Relaxed structures from a DFT study of SiI3 adsorbed on Sc/Si-terminated ScSi(010) (axes c < a < b)

They can include metastable forms and reference structures, such as a clean host or a free molecule. Learned potentials proposed many of the starting structures, and made any amorphous part.

A slab (I3Sc32Si33), relaxed in rev-vdW-DF2 with the first 32 atoms held:
68
Lattice="10.8048 0 0 -0.896 10.7675 0 0 0 25" pbc="T T F"
Sc 0.619 0.673 6
Sc 6.022 0.673 6
Sc 3.096 3.365 6
Sc 8.499 3.365 6
Sc 0.171 6.057 6
Sc 5.574 6.057 6
Sc 2.648 8.749 6
Sc 8.051 8.749 6
Si 3.321 0.673 6.562
Si 8.723 0.673 6.562
Si 0.395 3.365 6.562
Si 5.798 3.365 6.562
Si 2.873 6.057 6.562
Si 8.275 6.057 6.562
Si -0.053 8.749 6.562
Si 5.35 8.749 6.562
Si 4.559 2.019 8.182
Si 9.961 2.019 8.182
Si 1.634 4.711 8.182
Si 7.036 4.711 8.182
Si 4.111 7.403 8.182
Si 9.514 7.403 8.182
Si 1.186 10.095 8.182
Si 6.588 10.095 8.182
Sc 1.858 2.019 8.744
Sc 7.26 2.019 8.744
Sc 4.335 4.711 8.744
Sc 9.738 4.711 8.744
Sc 1.41 7.403 8.744
Sc 6.812 7.403 8.744
Sc 3.887 10.095 8.744
Sc 9.289 10.095 8.744
Sc 4.556 2.014 10.942
Sc 9.957 2.023 10.937
Sc 1.635 4.717 10.94
Sc 7.043 4.705 10.932
Sc 4.112 7.402 10.944
Sc 9.518 7.406 10.942
Sc 1.182 10.098 10.936
Sc 6.582 10.094 10.94
Si 1.857 2.028 11.494
Si 7.255 2.016 11.509
Si 4.338 4.706 11.492
Si 9.74 4.716 11.509
Si 1.411 7.402 11.502
Si 6.817 7.4 11.491
Si 3.888 10.093 11.502
Si 9.28 10.095 11.494
Si 3.09 3.377 13.143
Si 8.5 3.364 13.146
Si 5.6 6.033 13.076
Si 2.628 8.768 13.126
Si 8.038 8.755 13.142
Si 0.614 0.678 13.156
Si 6.017 0.659 13.164
Si 0.185 6.062 13.163
Sc 3.314 0.685 13.588
Sc 8.72 0.669 13.585
Sc 0.4 3.368 13.585
Sc 5.326 8.705 13.65
Sc -0.066 8.754 13.588
Sc 5.794 3.37 13.651
Sc 2.914 6.084 13.65
Sc 8.27 6.061 13.65
I 4.151 7.368 16.231
I 5.433 3.443 16.59
I 8.174 6.441 16.586
Si 5.861 5.805 17.749

A slab (I3Sc32Si33), relaxed in rev-vdW-DF2 with the first 32 atoms held:
68
Lattice="10.8048 0 0 -0.896 10.7675 0 0 0 25" pbc="T T F"
Sc 0.619 0.673 6
Sc 6.022 0.673 6
Sc 3.096 3.365 6
Sc 8.499 3.365 6
Sc 0.171 6.057 6
Sc 5.574 6.057 6
Sc 2.648 8.749 6
Sc 8.051 8.749 6
Si 3.321 0.673 6.562
Si 8.723 0.673 6.562
Si 0.395 3.365 6.562
Si 5.798 3.365 6.562
Si 2.873 6.057 6.562
Si 8.275 6.057 6.562
Si -0.053 8.749 6.562
Si 5.35 8.749 6.562
Si 4.559 2.019 8.182
Si 9.961 2.019 8.182
Si 1.634 4.711 8.182
Si 7.036 4.711 8.182
Si 4.111 7.403 8.182
Si 9.514 7.403 8.182
Si 1.186 10.095 8.182
Si 6.588 10.095 8.182
Sc 1.858 2.019 8.744
Sc 7.26 2.019 8.744
Sc 4.335 4.711 8.744
Sc 9.738 4.711 8.744
Sc 1.41 7.403 8.744
Sc 6.812 7.403 8.744
Sc 3.887 10.095 8.744
Sc 9.289 10.095 8.744
Sc 4.56 2.016 10.941
Sc 9.964 2.015 10.933
Sc 1.636 4.714 10.937
Sc 7.038 4.706 10.93
Sc 4.106 7.405 10.942
Sc 9.51 7.403 10.95
Sc 1.177 10.099 10.931
Sc 6.584 10.094 10.949
Si 1.863 2.027 11.493
Si 7.258 2.014 11.516
Si 4.331 4.701 11.487
Si 9.744 4.706 11.501
Si 1.408 7.403 11.498
Si 6.812 7.409 11.489
Si 3.887 10.099 11.502
Si 9.281 10.092 11.503
Si 3.096 3.381 13.147
Si 8.513 3.358 13.138
Si 5.58 6.025 13.051
Si 2.616 8.778 13.105
Si 0.615 0.678 13.152
Si 6.017 0.661 13.163
Si 0.193 6.058 13.159
Si 8.04 8.759 13.171
Sc 3.31 0.687 13.591
Sc 8.722 0.671 13.6
Sc 0.406 3.366 13.587
Sc 8.259 6.065 13.601
Sc -0.062 8.752 13.596
Sc 5.808 3.378 13.699
Sc 2.92 6.099 13.667
Sc 5.324 8.695 13.664
Si 6.75 6.197 15.818
I 4.252 7.367 16.174
I 5.752 3.693 16.592
I 7.817 7.064 17.991

A slab (I3Sc32Si33), relaxed in rev-vdW-DF2 with the first 32 atoms held:
68
Lattice="10.8048 0 0 -0.896 10.7675 0 0 0 25" pbc="T T F"
Sc 0.619 0.673 6
Sc 6.022 0.673 6
Sc 3.096 3.365 6
Sc 8.499 3.365 6
Sc 0.171 6.057 6
Sc 5.574 6.057 6
Sc 2.648 8.749 6
Sc 8.051 8.749 6
Si 3.321 0.673 6.562
Si 8.723 0.673 6.562
Si 0.395 3.365 6.562
Si 5.798 3.365 6.562
Si 2.873 6.057 6.562
Si 8.275 6.057 6.562
Si -0.053 8.749 6.562
Si 5.35 8.749 6.562
Si 4.559 2.019 8.182
Si 9.961 2.019 8.182
Si 1.634 4.711 8.182
Si 7.036 4.711 8.182
Si 4.111 7.403 8.182
Si 9.514 7.403 8.182
Si 1.186 10.095 8.182
Si 6.588 10.095 8.182
Sc 1.858 2.019 8.744
Sc 7.26 2.019 8.744
Sc 4.335 4.711 8.744
Sc 9.738 4.711 8.744
Sc 1.41 7.403 8.744
Sc 6.812 7.403 8.744
Sc 3.887 10.095 8.744
Sc 9.289 10.095 8.744
Sc 4.552 2.026 10.931
Sc 9.96 2.014 10.94
Sc 1.638 4.707 10.936
Sc 7.039 4.715 10.942
Sc 4.116 7.404 10.94
Sc 9.517 7.4 10.937
Sc 1.181 10.091 10.942
Sc 6.588 10.095 10.944
Si 1.855 2.015 11.509
Si 7.257 2.023 11.491
Si 4.339 4.713 11.509
Si 9.738 4.702 11.494
Si 1.418 7.403 11.494
Si 6.811 7.404 11.502
Si 3.882 10.097 11.491
Si 9.288 10.095 11.502
Si 5.995 0.697 13.076
Si 3.095 3.367 13.147
Si 8.505 3.352 13.141
Si 2.662 8.743 13.142
Si 8.071 8.729 13.125
Si 0.606 0.668 13.163
Si 0.176 6.052 13.156
Si 5.577 6.07 13.163
Sc 3.325 0.67 13.648
Sc 0.391 3.363 13.585
Sc 5.802 3.36 13.65
Sc 8.28 6.044 13.589
Sc 2.874 6.062 13.585
Sc -0.04 8.744 13.588
Sc 8.681 0.646 13.65
Sc 5.373 8.792 13.65
I 6.558 10.123 16.236
I 3.425 0.304 16.584
I 6.193 3.29 16.581
Si 5.747 0.93 17.745

A slab (I3Sc32Si33), relaxed in rev-vdW-DF2 with the first 32 atoms held:
68
Lattice="10.8048 0 0 -0.896 10.7675 0 0 0 25" pbc="T T F"
Sc 0.619 0.673 6
Sc 6.022 0.673 6
Sc 3.096 3.365 6
Sc 8.499 3.365 6
Sc 0.171 6.057 6
Sc 5.574 6.057 6
Sc 2.648 8.749 6
Sc 8.051 8.749 6
Si 3.321 0.673 6.562
Si 8.723 0.673 6.562
Si 0.395 3.365 6.562
Si 5.798 3.365 6.562
Si 2.873 6.057 6.562
Si 8.275 6.057 6.562
Si -0.053 8.749 6.562
Si 5.35 8.749 6.562
Si 4.559 2.019 8.182
Si 9.961 2.019 8.182
Si 1.634 4.711 8.182
Si 7.036 4.711 8.182
Si 4.111 7.403 8.182
Si 9.514 7.403 8.182
Si 1.186 10.095 8.182
Si 6.588 10.095 8.182
Sc 1.858 2.019 8.744
Sc 7.26 2.019 8.744
Sc 4.335 4.711 8.744
Sc 9.738 4.711 8.744
Sc 1.41 7.403 8.744
Sc 6.812 7.403 8.744
Sc 3.887 10.095 8.744
Sc 9.289 10.095 8.744
Sc 4.545 2.021 10.94
Sc 9.963 2.016 10.934
Sc 1.636 4.714 10.94
Sc 7.034 4.712 10.934
Sc 4.124 7.401 10.938
Sc 9.516 7.405 10.94
Sc 1.183 10.107 10.938
Sc 6.591 10.08 10.94
Si 1.846 2.03 11.51
Si 7.253 2.01 11.48
Si 4.336 4.71 11.515
Si 9.736 4.709 11.505
Si 1.419 7.412 11.473
Si 6.825 7.392 11.51
Si 3.89 10.098 11.491
Si 9.288 10.095 11.515
Si 6.018 0.669 13.134
Si 8.472 3.335 13.074
Si 0.195 6.083 13.1
Si 0.622 0.69 13.157
Si 3.073 3.371 13.169
Si 5.59 6.061 13.157
Si 8.059 8.726 13.169
Si 2.652 8.752 13.152
Sc 3.324 0.675 13.583
Sc 8.715 0.674 13.64
Sc 5.8 3.357 13.64
Sc 2.877 6.067 13.585
Sc -0.043 8.754 13.585
Sc 5.352 8.753 13.583
Sc 0.34 3.399 13.672
Sc 8.314 6.004 13.673
I 9.802 4.78 16.213
I 8.943 0.801 16.586
I 5.907 3.6 16.586
Si 8.242 3.087 17.764

A slab (I3Sc32Si33), relaxed in rev-vdW-DF2 with the first 32 atoms held:
68
Lattice="10.8048 0 0 -0.896 10.7675 0 0 0 25" pbc="T T F"
Sc 0.619 0.673 6
Sc 6.022 0.673 6
Sc 3.096 3.365 6
Sc 8.499 3.365 6
Sc 0.171 6.057 6
Sc 5.574 6.057 6
Sc 2.648 8.749 6
Sc 8.051 8.749 6
Si 3.321 0.673 6.562
Si 8.723 0.673 6.562
Si 0.395 3.365 6.562
Si 5.798 3.365 6.562
Si 2.873 6.057 6.562
Si 8.275 6.057 6.562
Si -0.053 8.749 6.562
Si 5.35 8.749 6.562
Si 4.559 2.019 8.182
Si 9.961 2.019 8.182
Si 1.634 4.711 8.182
Si 7.036 4.711 8.182
Si 4.111 7.403 8.182
Si 9.514 7.403 8.182
Si 1.186 10.095 8.182
Si 6.588 10.095 8.182
Sc 1.858 2.019 8.744
Sc 7.26 2.019 8.744
Sc 4.335 4.711 8.744
Sc 9.738 4.711 8.744
Sc 1.41 7.403 8.744
Sc 6.812 7.403 8.744
Sc 3.887 10.095 8.744
Sc 9.289 10.095 8.744
Sc 4.567 2.046 10.926
Sc 10.002 2.012 10.947
Sc 7.037 4.741 10.943
Sc 4.099 7.389 10.941
Sc 1.158 10.091 10.911
Sc 6.599 10.089 10.936
Sc 1.644 4.698 10.97
Sc 9.483 7.399 10.959
Si 7.297 2.048 11.434
Si 3.859 10.082 11.445
Si 1.89 2.012 11.548
Si 4.334 4.707 11.527
Si 9.753 4.715 11.504
Si 1.386 7.39 11.502
Si 6.797 7.427 11.534
Si 9.274 10.088 11.539
Si 6.045 0.683 12.868
Si 8.511 3.353 13.025
Si 0.66 0.635 13.108
Si 5.555 6.074 13.064
Si 2.609 8.785 13.053
Si 3.127 3.378 13.192
Si 0.162 6.036 13.183
Si 8.009 8.763 13.201
Sc -0.055 8.741 13.624
Sc 3.461 0.685 13.72
Sc 0.356 3.288 13.77
Sc 8.211 5.991 13.757
Sc 2.903 6.142 13.761
Sc 8.666 0.729 13.866
Sc 5.883 3.314 13.86
Sc 5.245 8.833 13.866
Si 6.005 0.687 15.143
I 10.161 2.016 16.172
I 7.144 4.845 16.151
I 3.853 7.361 16.175
